Relaxed structures: Pnma SrNbO3(101) on P63/mmc Mg(0001)

2 cells of SrNbO3(101) on 15 of Mg(0001), with [1-1-1] along [7-5-20]; the film is strained by +1.4% and −2.2% in the plane and +0.2% along its normal. The learned potential PET-MAD placed the film on the substrate, for up to three pairs of terminations. DFT then relaxed up to 6 Å on each side of the interface, with the rest of the substrate held and the rest of the film rigid, and the same atoms of each slab alone.

The strained slab of Pnma SrNbO3(101) alone (24 Nb, 72 O and 24 Sr atoms), relaxed in r2SCAN+rVV10:
120
Lattice="-3.1418 10.8834 0 -10.9962 -2.7208 0 0 0 25.6" pbc="T T F"
O -7.817 -1.819 6.885
O -1.169 3.407 6.883
O -3.89 4.983 6.885
O -8.238 7.489 6.883
Sr -5.532 -1.008 7.005
Sr -3.504 2.507 6.968
Sr -12.6 3.074 7.004
Sr -10.573 6.589 6.968
O -1.775 1.33 8.583
O -5.387 3.415 8.578
O -8.844 5.411 8.584
O -12.456 7.496 8.578
Nb -8.328 -1.67 8.655
Nb -11.777 0.323 8.653
O -4.528 0.732 8.746
O -11.598 4.813 8.746
Nb -4.4 5.132 8.655
Nb -7.849 7.125 8.653
O -10.031 -0.638 8.833
O -6.104 6.164 8.833
Nb -2.731 -0.336 8.861
Nb -6.351 1.754 8.863
Nb -9.8 3.745 8.86
Nb -13.42 5.836 8.863
O -7.245 -0.007 8.967
O -10.878 2.092 8.956
O -8.107 2.695 9.019
O -3.318 6.795 8.967
O -6.95 8.894 8.956
O -4.18 9.497 9.019
O -2.618 4.039 9.081
O -9.687 8.121 9.081
Sr -11.02 -2.348 10.691
Sr -9.122 0.94 10.693
Sr -7.093 4.454 10.691
Sr -5.195 7.742 10.693
O -8.484 -1.823 10.802
Sr -5.53 -1.005 10.769
O -2.833 -0.044 10.811
O -6.042 1.821 10.813
Sr -3.533 2.451 10.802
O -0.829 2.841 10.801
Sr -12.599 3.076 10.769
O -9.902 4.037 10.811
O -4.557 4.979 10.802
O -13.111 5.903 10.813
Sr -10.602 6.532 10.802
O -7.897 6.922 10.801
O -7.432 0.089 12.544
O -3.505 6.891 12.544
O -10.693 1.973 12.563
O -6.766 8.776 12.563
O -8.004 2.868 12.72
O -2.521 4.209 12.696
O -9.589 8.29 12.696
O -4.077 9.67 12.72
Nb -8.28 -1.688 12.8
Nb -2.781 -0.327 12.801
Nb -11.815 0.352 12.801
Nb -6.316 1.713 12.8
Nb -9.85 3.755 12.801
Nb -4.353 5.114 12.8
Nb -13.386 5.794 12.8
Nb -7.888 7.154 12.801
O -10.115 -0.787 12.907
O -4.629 0.556 12.88
O -11.698 4.637 12.88
O -6.188 6.015 12.907
O -1.937 1.45 13.039
O -9.006 5.531 13.039
O -5.197 3.333 13.055
O -12.266 7.414 13.055
Sr -11.026 -2.35 14.818
O -8.066 -1.567 14.816
O -2.778 -0.576 14.786
O -11.826 0.589 14.818
Sr -9.113 0.962 14.774
O -6.54 1.573 14.784
O -9.847 3.505 14.786
Sr -7.099 4.452 14.818
O -4.138 5.235 14.816
O -7.899 7.391 14.818
Sr -5.186 7.764 14.774
O -2.613 8.376 14.784
Sr -5.549 -1.035 14.883
Sr -3.518 2.481 14.882
Sr -12.618 3.047 14.883
Sr -10.588 6.562 14.882
O -10.005 -0.588 16.523
O -6.078 6.214 16.523
O -4.519 0.754 16.589
O -11.588 4.835 16.589
Nb -2.833 -0.339 16.732
O -1.718 1.295 16.67
Nb -6.307 1.668 16.722
O -5.449 3.45 16.664
Nb -9.902 3.743 16.732
O -8.787 5.376 16.67
Nb -13.376 5.749 16.722
O -12.518 7.531 16.664
O -8.128 2.657 16.82
O -2.637 4.019 16.802
O -9.706 8.1 16.802
O -4.2 9.459 16.82
Nb -11.875 0.38 16.948
Nb -7.947 7.182 16.948
Nb -8.237 -1.716 16.95
O -7.235 0.002 17.045
O -10.881 2.105 17.037
Nb -4.31 5.086 16.95
O -3.308 6.804 17.045
O -6.954 8.907 17.037
Sr -11.026 -2.34 18.569
Sr -9.163 0.884 18.624
Sr -7.099 4.462 18.569
Sr -5.236 7.686 18.624
O -8.761 -1.559 18.728
O -11.464 0.008 18.728
O -4.834 5.243 18.728
O -7.537 6.81 18.728
